Relaxed structures from a DFT study of interstitial H in amorphous In-Ga-Zn oxide (In:Ga:Zn = 2:2:1)

They can include metastable forms and reference structures, such as a clean host or a free molecule. Learned potentials proposed many of the starting structures, and made any amorphous part.

A periodic cell (Ga28HIn28O98Zn14, charge +1), relaxed in HSE06:
169
Lattice="13.0333 0 0 0 13.0333 0 0 0 13.0333" pbc="T T T"
Zn 0.63 2.261 0.023
O 0.556 0.273 0.073
O 11.261 2.514 0.107
In 7.106 2.616 0.285
O 1.792 6.336 0.256
O 8.104 11.281 0.298
Ga 4.553 0.146 0.403
O 10.486 5.495 0.441
In 11.726 12.291 0.444
O 5.437 9.722 0.532
Zn 3.476 10.346 0.731
O 6.385 0.763 0.816
O 2.039 3.475 0.804
Zn 12.882 9.342 1.164
In 8.567 5.762 1.381
O 3.314 1.114 1.5
Ga 6.775 10.763 1.464
Ga 3.05 6.228 1.605
O 11.944 7.66 1.654
In 5.735 7.949 1.714
O 4.181 4.773 1.766
O 12.885 11.118 1.834
O 10.578 0.331 1.896
Ga 11.276 2.069 1.905
O 7.528 3.867 1.884
In 1.455 0.133 1.99
Ga 3.409 2.98 1.968
O 3.733 7.839 1.978
O 5.337 11.879 1.993
O 0.077 1.929 2.152
O 7.383 9.175 2.289
O 2.628 11.268 2.28
O 6.664 6.249 2.388
Ga 5.831 4.58 2.646
O 5.247 2.574 2.754
O 12.682 5.034 2.849
In 6.287 0.547 2.93
O 10.327 3.257 2.913
O 1.075 8.823 2.868
O 9.687 6.248 3.023
Ga 0.228 6.909 2.97
O 1.973 6.204 3.131
O 8.025 11.616 3.122
Zn 10.653 7.9 3.318
Ga 1.08 10.694 3.303
Ga 9.395 12.858 3.261
O 8.169 1.193 3.397
Zn 0.609 3.343 3.403
Ga 10.953 4.947 3.372
Zn 8.468 3.042 3.454
O 2.642 3.264 3.705
Zn 2.872 8.405 3.708
O 4.782 9.36 3.811
Ga 8.247 9.886 3.777
In 4.099 11.299 3.826
O 10.052 9.607 3.857
O 0.783 12.532 3.875
O 12.235 7.437 4.439
Zn 4.397 2.611 4.537
O 5.182 4.66 4.457
O 5.197 12.886 4.553
In 2.993 5.238 4.668
O 10.541 12.626 4.719
O 2.287 10.416 4.81
Zn 12.508 0.462 4.856
O 12.66 2.437 5.012
O 7.971 3.945 5.096
Zn 11.028 10.66 5.13
O 10.859 5.014 5.234
In 5.636 8.209 5.225
O 3.453 7.234 5.273
O 7.4 9.447 5.338
H 0.134 4.135 5.36
O 0.613 4.952 5.603
Ga 6.514 4.875 5.755
O 6.694 6.666 6.008
Ga 9.473 4.262 6.096
O 5.01 2.151 6.216
In 12.162 6.435 6.184
O 12.659 10.22 6.222
In 5.83 0.287 6.529
Ga 1.466 10.594 6.475
O 2.999 4.513 6.578
O 7.855 0.709 6.723
Ga 12.042 2.445 6.752
In 9.827 12.996 6.811
O 11.871 0.578 6.913
O 9.858 10.884 6.86
O 10.283 2.939 7.146
O 4.286 12.048 7.112
O 10.155 8.227 7.194
O 5.085 8.458 7.211
In 8.315 9.399 7.193
In 2.936 7.599 7.291
Ga 1.33 4.691 7.396
O 1.415 12.189 7.389
O 5.941 4.636 7.523
O 8.831 5.225 7.502
O 1.042 6.591 7.617
O 2.551 9.59 7.607
In 4.047 3.171 7.715
O 0.093 3.347 7.916
In 11.44 9.787 7.886
O 11.483 5.984 8.078
In 6.11 6.8 8.136
In 4.682 10.263 8.073
Ga 2.925 12.947 8.07
O 2.683 1.7 8.225
Ga 9.634 6.757 8.213
O 6.874 10.496 8.287
Zn 12.875 12.733 8.441
Ga 7.803 1.188 8.569
O 7.949 7.734 8.614
O 6.051 0.67 8.751
O 4.062 6.635 8.797
O 9.418 0.42 8.874
In 9.778 3.963 8.997
O 2.139 4.359 9.092
O 7.928 2.944 9.175
Ga 6.517 4.071 9.215
O 11.77 11.333 9.261
In 12.806 6.755 9.546
O 12.187 8.679 9.453
In 1.169 2.555 9.636
O 4.935 3.266 9.56
O 3.525 12.411 9.779
O 0.381 0.722 9.949
Ga 2.992 5.742 9.938
O 9.666 5.923 9.927
O 4.64 9.785 10.065
Ga 7.309 10.451 10.066
Zn 10.209 12.188 10.074
O 6.507 5.692 10.155
O 9.131 10.584 10.333
Ga 5.237 12.986 10.252
O 1.698 6.968 10.462
O 10.631 3.092 10.626
Zn 3.026 10.485 10.792
In 12.523 10.076 10.927
O 1.255 11.042 10.885
O 6.578 11.918 10.94
In 8.371 7.093 10.971
O 7.231 8.892 11.191
O 2.306 1.966 11.387
In 4.133 2.856 11.384
In 1.808 12.965 11.353
O 3.372 4.862 11.507
O 12.144 6.274 11.491
O 5.024 1.02 11.745
O 0.399 3.771 11.678
In 5.179 8.734 11.729
Ga 10.205 1.717 11.793
O 10.688 13.027 11.768
In 11.445 4.395 12.026
Ga 6.02 5.52 12.02
O 8.404 1.601 12.138
Ga 1.71 7.8 12.118
O 3.061 9.029 12.274
In 9.282 9.964 12.312
O 5.72 3.77 12.416
O 9.763 7.991 12.387
O 0.115 8.616 12.413
Zn 7.583 12.864 12.353
Ga 1.795 4.671 12.472
O 7.765 5.827 12.531
O 11.277 10.49 12.578
O 3.433 11.967 12.596
O 5.189 6.952 12.728
Ga 11.331 7.132 12.954

A periodic cell (Ga28HIn28O98Zn14, charge +1), relaxed in r2SCAN:
169
Lattice="13.0333 0 0 0 13.0333 0 0 0 13.0333" pbc="T T T"
O 0.525 0.378 0.083
In 7.386 2.649 0.121
O 9.52 2.63 0.102
O 1.764 6.319 0.259
O 8.097 11.36 0.276
Ga 4.603 0.164 0.502
O 10.523 5.494 0.525
O 5.434 9.792 0.533
In 11.723 12.381 0.464
Zn 3.451 10.214 0.723
O 6.499 0.888 0.809
O 2.019 3.473 0.814
O 12.172 3.005 0.895
Zn 12.93 9.336 1.221
In 8.549 5.769 1.439
H 12.478 3.715 1.528
Ga 6.803 10.845 1.478
O 3.373 1.16 1.584
Ga 10.565 2.277 1.577
Ga 3.06 6.269 1.581
O 11.97 7.663 1.7
O 0.061 11.165 1.662
In 1.763 12.765 1.656
O 4.153 4.797 1.789
In 5.716 8.03 1.766
O 10.627 0.458 1.943
O 7.453 3.904 1.906
O 3.657 7.945 1.884
O 5.371 11.996 1.971
Ga 3.347 3.011 2.062
O 7.439 9.23 2.24
O 2.778 11.03 2.4
O 6.624 6.318 2.454
Ga 5.809 4.608 2.668
O 12.655 4.957 2.825
In 6.278 0.695 2.938
O 5.205 2.619 2.883
O 10.162 3.344 2.977
Ga 0.209 6.88 2.983
O 1.027 8.875 2.97
O 1.969 6.274 3.102
O 9.664 6.306 3.084
O 8.08 11.645 3.094
Ga 9.415 12.912 3.305
Ga 10.913 4.979 3.395
Zn 10.664 7.925 3.386
Ga 1.141 10.703 3.407
O 8.193 1.24 3.466
Zn 8.311 3.119 3.51
Zn 2.864 8.418 3.68
O 4.863 9.315 3.742
O 0.866 12.564 3.701
O 2.605 3.323 3.788
Ga 8.287 9.918 3.757
O 10.1 9.649 3.881
In 4.215 11.28 3.934
Zn 0.565 3.672 4.092
O 5.182 4.745 4.499
O 12.222 7.36 4.458
O 5.379 12.827 4.61
Zn 12.482 0.365 4.666
Zn 4.352 2.731 4.661
In 2.957 5.326 4.716
O 10.584 12.625 4.73
O 12.599 2.264 4.92
O 2.357 10.446 4.926
O 7.937 3.935 5.184
O 10.906 4.939 5.249
In 5.673 8.164 5.202
Zn 11.029 10.695 5.197
O 3.446 7.319 5.278
O 7.418 9.471 5.309
O 0.835 5.008 5.527
Ga 6.503 4.899 5.819
Ga 9.489 4.224 6.111
O 6.757 6.689 6.066
In 12.292 6.286 6.188
O 5.07 2.167 6.27
O 12.685 10.234 6.25
In 5.941 0.325 6.598
O 3.15 4.505 6.603
Ga 1.48 10.598 6.562
Ga 12.104 2.4 6.687
O 9.883 10.929 6.918
In 9.873 0.04 6.963
O 11.908 0.547 6.972
O 7.931 0.759 6.95
O 10.347 2.9 7.134
O 4.335 12.077 7.111
O 10.196 8.228 7.178
O 5.076 8.48 7.177
In 8.352 9.404 7.16
Ga 1.429 4.647 7.321
In 2.94 7.627 7.331
O 1.433 12.216 7.421
O 8.872 5.243 7.494
O 5.968 4.675 7.599
O 1.063 6.556 7.671
In 4.142 3.189 7.818
O 0.185 3.297 7.837
O 2.511 9.613 7.783
In 11.464 9.772 7.919
O 11.491 5.864 8.091
In 4.765 10.295 8.055
Ga 2.963 12.945 8.078
In 6.116 6.849 8.185
Ga 9.648 6.78 8.204
O 2.783 1.687 8.314
O 6.92 10.511 8.289
Zn 12.884 12.733 8.478
O 7.976 7.782 8.621
O 4.076 6.637 8.815
O 6.084 0.631 8.856
Ga 7.838 1.222 8.871
In 9.964 4.035 8.961
O 9.523 0.523 9.091
O 2.227 4.322 9.065
O 8.062 3.054 9.16
Ga 6.622 4.126 9.274
O 11.788 11.322 9.313
O 12.17 8.618 9.488
In 1.205 2.549 9.638
In 12.794 6.671 9.572
O 5.079 3.238 9.65
O 3.504 12.274 9.782
O 9.717 5.976 9.93
O 4.52 9.527 9.943
O 0.448 0.686 9.984
Ga 3.017 5.721 9.95
Ga 7.367 10.393 10.061
O 6.54 5.757 10.208
Zn 10.283 12.18 10.204
Zn 2.785 10.102 10.349
Ga 5.206 12.878 10.266
O 9.159 10.605 10.389
O 1.705 6.946 10.472
O 10.699 3.068 10.64
O 1.237 10.94 10.871
In 8.388 7.071 11.008
In 12.459 10.027 10.979
O 6.374 11.655 10.99
O 7.254 8.873 11.224
In 1.895 12.86 11.313
O 7.94 1.388 11.359
O 2.373 1.914 11.408
Ga 9.767 1.685 11.452
In 4.224 2.806 11.454
O 0.448 3.772 11.542
O 3.417 4.838 11.526
O 12.159 6.191 11.538
In 5.174 8.777 11.731
O 10.669 0.167 11.843
O 4.955 0.855 11.79
In 11.446 4.309 12.128
Ga 6.01 5.532 12.077
Ga 1.679 7.778 12.127
O 3.016 9.031 12.214
Zn 7.402 12.806 12.259
O 5.802 3.753 12.448
Ga 1.807 4.669 12.45
O 9.803 7.987 12.419
In 9.251 9.948 12.385
O 0.053 8.558 12.456
O 7.777 5.805 12.575
O 11.238 10.57 12.607
O 5.184 6.983 12.764
Zn 0.853 2.236 12.856
Ga 11.375 7.118 12.979
O 3.158 12.085 12.961

A periodic cell (Ga28HIn28O98Zn14, charge +1), relaxed in HSE06:
169
Lattice="13.0333 0 0 0 13.0333 0 0 0 13.0333" pbc="T T T"
O 0.534 0.391 0.089
In 7.359 2.619 0.133
O 9.483 2.626 0.144
O 1.793 6.313 0.25
O 8.085 11.32 0.283
Ga 4.604 0.181 0.499
O 10.522 5.503 0.48
O 5.442 9.763 0.528
In 11.742 12.386 0.461
Zn 3.487 10.25 0.717
O 6.475 0.872 0.817
O 2.019 3.478 0.817
O 12.151 3.015 0.888
Zn 12.982 9.313 1.238
In 8.56 5.714 1.425
H 12.452 3.717 1.523
Ga 6.795 10.82 1.492
O 3.368 1.162 1.579
Ga 10.56 2.271 1.581
Ga 3.06 6.237 1.595
O 0.065 11.161 1.641
In 1.768 12.773 1.645
O 11.994 7.641 1.689
In 5.743 7.974 1.709
O 4.158 4.768 1.78
O 10.635 0.451 1.942
O 7.451 3.871 1.91
O 3.716 7.875 1.927
O 5.375 11.98 1.973
Ga 3.341 3.003 2.067
O 7.389 9.213 2.284
O 6.642 6.277 2.407
O 2.785 11.054 2.39
Ga 5.81 4.587 2.659
O 12.642 4.928 2.832
In 6.263 0.676 2.944
O 5.203 2.594 2.891
O 10.16 3.323 2.991
O 9.677 6.28 3.05
Ga 0.199 6.831 2.974
O 1.048 8.895 2.975
O 1.958 6.253 3.099
O 8.101 11.614 3.09
Ga 9.416 12.894 3.298
O 8.18 1.209 3.449
Ga 10.906 4.956 3.412
Zn 10.673 7.901 3.379
Ga 1.15 10.726 3.389
Zn 8.31 3.087 3.526
O 0.849 12.592 3.647
Zn 2.875 8.413 3.676
O 2.603 3.327 3.788
O 4.804 9.335 3.804
Ga 8.281 9.899 3.772
O 10.085 9.611 3.898
In 4.191 11.289 3.946
Zn 0.57 3.655 4.109
O 12.235 7.337 4.449
O 5.184 4.732 4.485
Zn 12.459 0.388 4.606
O 5.372 12.813 4.614
Zn 4.349 2.732 4.663
In 2.953 5.324 4.723
O 10.59 12.613 4.717
O 12.584 2.265 4.947
O 2.326 10.521 4.922
O 7.949 3.945 5.188
In 5.665 8.191 5.214
Zn 11.011 10.678 5.204
O 10.898 4.955 5.257
O 3.43 7.299 5.29
O 7.417 9.469 5.329
O 0.84 5.004 5.532
Ga 6.503 4.904 5.801
O 6.728 6.691 6.04
Ga 9.491 4.239 6.127
In 12.311 6.276 6.179
O 5.067 2.147 6.269
O 12.673 10.234 6.271
In 5.929 0.313 6.596
O 3.142 4.457 6.582
Ga 1.467 10.606 6.562
Ga 12.093 2.393 6.715
O 7.922 0.737 6.926
O 9.873 10.931 6.92
In 9.862 0.014 6.97
O 11.869 0.559 7.009
O 4.344 12.071 7.145
O 10.357 2.946 7.169
O 10.171 8.276 7.225
O 5.078 8.475 7.184
In 8.338 9.413 7.177
Ga 1.437 4.638 7.322
In 2.942 7.625 7.328
O 8.875 5.255 7.504
O 1.43 12.206 7.451
O 5.972 4.678 7.581
O 1.089 6.543 7.671
O 2.526 9.605 7.734
In 4.139 3.167 7.802
O 0.196 3.295 7.839
In 11.46 9.794 7.936
O 11.504 5.942 8.073
In 4.753 10.277 8.059
Ga 2.961 12.935 8.091
In 6.117 6.839 8.165
Ga 9.65 6.793 8.2
O 2.785 1.679 8.306
O 6.905 10.5 8.3
Zn 12.877 12.743 8.494
O 7.957 7.771 8.606
Ga 7.835 1.217 8.83
O 4.079 6.635 8.803
O 6.089 0.628 8.852
In 9.913 4.039 8.985
O 9.497 0.502 9.07
O 2.237 4.318 9.058
O 8.038 3.041 9.154
Ga 6.606 4.123 9.254
O 11.78 11.33 9.33
O 12.225 8.657 9.481
In 1.227 2.553 9.626
O 5.066 3.238 9.626
In 12.81 6.709 9.555
O 3.502 12.303 9.805
Ga 3.018 5.721 9.936
O 9.714 5.987 9.921
O 0.46 0.711 9.988
O 4.518 9.556 9.96
Ga 7.351 10.404 10.07
O 6.55 5.741 10.195
Zn 10.284 12.208 10.223
Ga 5.209 12.897 10.27
Zn 2.813 10.158 10.432
O 9.134 10.643 10.404
O 1.712 6.94 10.474
O 10.652 3.1 10.67
O 1.243 10.979 10.907
In 8.401 7.085 11.003
In 12.487 10.044 10.982
O 6.363 11.666 10.995
O 7.249 8.867 11.2
In 1.894 12.899 11.317
O 7.944 1.382 11.403
O 2.38 1.943 11.404
In 4.234 2.82 11.434
Ga 9.755 1.709 11.506
O 0.452 3.787 11.548
O 3.42 4.833 11.508
O 12.161 6.218 11.511
In 5.183 8.77 11.72
O 4.95 0.88 11.788
O 10.684 0.204 11.858
In 11.473 4.339 12.105
Ga 6.043 5.528 12.056
Ga 1.691 7.773 12.126
O 3.029 9.026 12.231
Zn 7.403 12.784 12.273
O 5.823 3.754 12.423
Ga 1.827 4.663 12.445
O 9.823 8.017 12.388
In 9.275 9.968 12.37
O 0.077 8.572 12.456
O 7.79 5.843 12.571
O 11.243 10.608 12.566
O 5.207 6.979 12.73
Zn 0.843 2.254 12.858
Ga 11.376 7.129 12.962
O 3.17 12.105 12.951

A periodic cell (Ga28HIn28O98Zn14, charge +1), relaxed in r2SCAN:
169
Lattice="13.0333 0 0 0 13.0333 0 0 0 13.0333" pbc="T T T"
Zn 0.698 2.224 0.029
O 0.511 0.227 0.08
In 6.955 2.588 0.215
O 10.917 2.595 0.163
O 10.333 5.636 0.238
Ga 4.433 0.407 0.272
O 1.714 6.486 0.274
O 8.154 11.29 0.319
In 11.69 12.278 0.469
O 5.555 9.643 0.613
O 6.232 0.729 0.818
Zn 3.637 10.524 0.785
O 1.704 3.903 0.98
Zn 12.806 9.386 1.18
In 8.473 5.824 1.335
O 3.139 1.317 1.36
Ga 3.006 6.094 1.522
H 0.989 4.128 1.617
O 11.949 7.646 1.627
Ga 6.91 10.746 1.559
O 4.167 4.657 1.656
O 7.472 3.873 1.789
O 3.816 7.672 1.813
Ga 11.298 2.102 1.909
O 12.892 11.125 1.892
In 1.348 0.149 2.042
O 10.625 0.337 1.955
O 0.11 2.006 2.084
Ga 3.277 3.036 2.055
In 5.773 8.076 2.07
O 5.43 11.719 2.154
O 7.565 9.129 2.344
O 2.664 11.347 2.306
O 6.604 6.223 2.435
Ga 5.787 4.535 2.643
O 5.205 2.53 2.786
O 12.695 5.01 2.756
O 1.154 8.817 2.82
O 10.308 3.273 2.91
O 9.677 6.246 2.947
Ga 0.253 6.91 2.902
In 6.237 0.514 2.954
O 2.008 6.221 3.109
O 8.078 11.571 3.157
O 8.145 1.182 3.327
Ga 10.951 4.956 3.316
Zn 10.66 7.869 3.298
Ga 1.149 10.66 3.318
Ga 9.403 12.859 3.271
Zn 8.448 3.04 3.363
Zn 2.904 8.238 3.595
O 2.592 3.274 3.784
O 4.843 9.212 3.757
O 10.131 9.568 3.908
Ga 8.334 9.866 3.876
In 4.142 11.218 3.865
O 0.81 12.467 3.949
Zn 0.458 3.496 3.983
O 12.263 7.417 4.367
O 5.15 4.643 4.463
Zn 4.375 2.639 4.565
O 5.189 12.837 4.605
O 10.501 12.532 4.744
In 2.844 5.242 4.808
O 2.375 10.375 4.833
Zn 12.422 0.265 4.861
O 12.439 2.196 4.909
O 7.994 3.935 5.03
O 10.883 5.014 5.174
Zn 11.11 10.588 5.183
O 3.524 7.222 5.268
In 5.652 8.135 5.303
O 7.423 9.405 5.396
O 0.766 4.874 5.502
Ga 6.53 4.829 5.716
Ga 9.505 4.242 6.039
In 12.313 6.337 6.09
O 6.769 6.608 6.056
O 4.972 2.102 6.217
O 12.751 10.201 6.245
Ga 1.554 10.611 6.504
In 5.818 0.251 6.553
O 7.844 0.629 6.748
Ga 12.023 2.332 6.678
O 3.022 4.554 6.777
In 9.816 12.902 6.83
O 11.853 0.458 6.936
O 9.933 10.789 6.903
O 10.262 2.851 7.058
O 10.239 8.137 7.185
O 4.255 12.085 7.205
In 2.99 7.556 7.322
O 5.149 8.413 7.287
In 8.39 9.331 7.259
Ga 1.259 4.652 7.382
O 1.058 6.705 7.438
O 1.444 12.22 7.416
O 6.022 4.513 7.484
O 8.913 5.189 7.502
O 2.624 9.587 7.639
In 4.143 3.171 7.745
O 0.147 3.154 7.792
In 11.554 9.648 7.904
O 11.617 5.853 8.033
In 4.703 10.259 8.09
Ga 2.899 0.005 8.152
Ga 9.851 6.65 8.236
In 6.205 6.724 8.172
O 6.9 10.497 8.276
O 2.743 1.807 8.461
Zn 12.867 12.706 8.453
Ga 7.807 1.109 8.593
O 4.124 6.465 8.741
O 8.092 7.673 8.692
O 6 0.774 8.773
O 9.429 0.362 8.89
In 9.832 3.851 8.922
O 7.968 2.854 9.183
Ga 6.581 3.982 9.189
O 1.434 4.786 9.297
O 11.814 11.241 9.281
In 0.088 6.586 9.461
O 12.236 8.484 9.493
O 4.874 3.536 9.638
In 1.022 2.682 9.739
O 0.394 0.733 9.926
O 3.481 12.448 9.854
O 9.853 5.789 10.005
O 6.817 5.612 10.058
O 4.673 9.819 10.097
Ga 7.287 10.494 10.068
Zn 10.27 12.16 10.074
Ga 5.194 0.026 10.265
Ga 3.295 6.119 10.312
O 9.116 10.622 10.308
O 1.899 7.328 10.491
O 10.594 2.934 10.566
Zn 3.017 10.46 10.737
In 8.482 7.128 10.87
In 12.502 9.979 10.925
O 1.248 10.974 10.941
O 6.522 11.962 10.936
O 7.271 8.953 11.213
In 1.748 12.943 11.35
In 3.973 3.003 11.389
O 2.889 4.776 11.518
O 2.212 1.966 11.568
O 4.664 6.767 11.584
O 5.021 1.224 11.681
O 0.153 3.549 11.733
O 12.558 6.05 11.654
Ga 10.084 1.662 11.823
Ga 6.038 5.593 11.8
In 5.225 8.757 11.789
O 10.621 12.987 11.799
In 11.216 4.364 11.93
O 8.259 1.553 12.078
O 10.015 8.039 12.071
Ga 1.788 8.001 12.216
O 5.688 3.901 12.341
Ga 1.197 5 12.26
In 9.283 9.946 12.274
O 0.063 8.579 12.45
O 3.134 9.211 12.404
Zn 7.542 12.812 12.366
O 7.458 6.399 12.626
O 11.285 10.461 12.626
O 3.466 12.082 12.618
Ga 11.487 7.162 12.861

A periodic cell (Ga28HIn28O98Zn14, charge +1), relaxed in HSE06:
169
Lattice="13.0333 0 0 0 13.0333 0 0 0 13.0333" pbc="T T T"
Zn 0.716 2.247 0.037
O 0.504 0.252 0.061
Ga 4.391 0.43 0.237
In 6.904 2.575 0.221
O 10.936 2.595 0.176
O 10.338 5.644 0.228
O 1.75 6.484 0.245
O 8.156 11.255 0.318
In 11.696 12.278 0.444
O 5.582 9.606 0.635
O 6.179 0.719 0.815
Zn 3.696 10.534 0.826
O 1.711 3.905 0.981
Zn 12.893 9.367 1.213
O 3.107 1.32 1.334
In 8.474 5.798 1.316
Ga 3.001 6.082 1.525
H 0.992 4.128 1.606
O 11.975 7.636 1.62
Ga 6.947 10.711 1.588
O 4.159 4.644 1.657
O 7.454 3.849 1.786
O 12.941 11.149 1.839
Ga 11.301 2.083 1.915
O 3.824 7.641 1.854
In 1.324 0.133 2.021
O 10.636 0.316 1.951
O 0.109 1.991 2.091
Ga 3.267 3.028 2.058
In 5.768 8.065 2.102
O 5.466 11.672 2.186
O 2.695 11.371 2.325
O 6.604 6.208 2.374
O 7.556 9.096 2.393
Ga 5.782 4.533 2.625
O 5.182 2.502 2.776
O 12.675 4.982 2.757
O 1.156 8.85 2.841
In 6.212 0.495 2.943
O 10.296 3.246 2.91
O 9.678 6.223 2.918
Ga 0.229 6.858 2.898
O 1.988 6.214 3.101
O 8.117 11.527 3.149
O 8.124 1.145 3.297
Ga 10.931 4.926 3.316
Zn 10.664 7.843 3.293
Ga 1.177 10.685 3.325
Ga 9.404 12.84 3.26
Zn 8.434 3.005 3.367
Zn 2.893 8.22 3.601
O 2.593 3.284 3.787
O 4.837 9.2 3.784
O 10.129 9.526 3.941
Ga 8.342 9.84 3.907
In 4.155 11.206 3.884
O 0.79 12.472 3.927
Zn 0.46 3.471 3.983
O 5.168 4.628 4.441
O 12.269 7.392 4.362
Zn 4.381 2.644 4.559
O 5.212 12.808 4.612
O 10.493 12.52 4.74
Zn 12.404 0.273 4.849
In 2.826 5.24 4.811
O 2.38 10.411 4.849
O 12.411 2.2 4.911
O 8.004 3.932 5.032
O 10.871 5.016 5.168
Zn 11.095 10.57 5.205
O 3.513 7.202 5.273
In 5.651 8.161 5.335
O 7.426 9.406 5.429
O 0.769 4.867 5.496
Ga 6.534 4.83 5.701
Ga 9.505 4.25 6.05
O 6.737 6.607 6.045
In 12.329 6.312 6.072
O 4.948 2.072 6.211
O 12.748 10.195 6.273
Ga 1.552 10.603 6.518
In 5.815 0.239 6.556
O 7.841 0.611 6.733
Ga 12.005 2.331 6.68
O 3.011 4.537 6.771
In 9.809 12.887 6.824
O 11.831 0.463 6.928
O 9.927 10.797 6.915
O 10.27 2.892 7.093
O 10.201 8.193 7.246
O 4.271 12.074 7.238
In 2.99 7.548 7.316
O 5.14 8.415 7.303
In 8.373 9.36 7.297
Ga 1.255 4.648 7.381
O 1.076 6.691 7.426
O 1.452 12.206 7.434
O 6.012 4.505 7.458
O 8.91 5.205 7.497
O 2.634 9.569 7.623
In 4.126 3.15 7.72
O 0.154 3.143 7.764
In 11.552 9.661 7.927
O 11.621 5.915 8.002
In 4.682 10.244 8.129
Ga 2.905 0 8.154
In 6.203 6.716 8.16
Ga 9.841 6.667 8.222
O 6.878 10.495 8.297
O 2.725 1.803 8.437
Zn 12.859 12.708 8.437
Ga 7.818 1.11 8.567
O 4.126 6.47 8.736
O 8.05 7.675 8.694
O 6.018 0.771 8.761
O 9.428 0.357 8.869
In 9.797 3.879 8.944
O 7.96 2.854 9.157
Ga 6.564 3.969 9.153
O 1.36 4.781 9.293
O 11.815 11.246 9.293
In 0.096 6.604 9.438
O 12.291 8.51 9.491
O 4.874 3.486 9.599
In 1.008 2.692 9.712
O 0.355 0.766 9.906
O 3.487 12.495 9.868
O 6.802 5.585 10.029
O 9.843 5.829 9.971
O 4.716 9.874 10.145
Ga 7.252 10.505 10.09
Zn 10.265 12.171 10.081
Ga 5.208 0.058 10.257
Ga 3.34 6.173 10.331
O 9.084 10.646 10.308
O 1.909 7.325 10.498
O 10.53 2.988 10.609
In 8.489 7.147 10.859
In 12.556 9.997 10.921
Zn 3.114 10.6 10.9
O 1.28 11.008 10.948
O 6.519 11.993 10.947
O 7.275 8.951 11.219
In 1.692 12.985 11.315
In 3.963 3.019 11.352
O 2.209 1.98 11.53
O 2.896 4.788 11.468
O 4.707 6.774 11.582
O 5.001 1.249 11.673
O 0.163 3.568 11.74
O 12.558 6.064 11.65
Ga 6.066 5.575 11.775
In 5.246 8.758 11.804
O 10.612 13.019 11.801
Ga 10.061 1.685 11.851
In 11.245 4.36 11.97
O 8.248 1.553 12.142
O 10.014 8.05 12.075
Ga 1.206 5.031 12.208
Ga 1.808 8.019 12.21
In 9.307 9.961 12.246
O 5.674 3.898 12.325
O 3.164 9.208 12.436
Zn 7.532 12.801 12.4
O 0.093 8.605 12.457
O 7.502 6.349 12.586
O 11.294 10.494 12.563
O 3.474 12.061 12.61
Ga 11.488 7.17 12.855
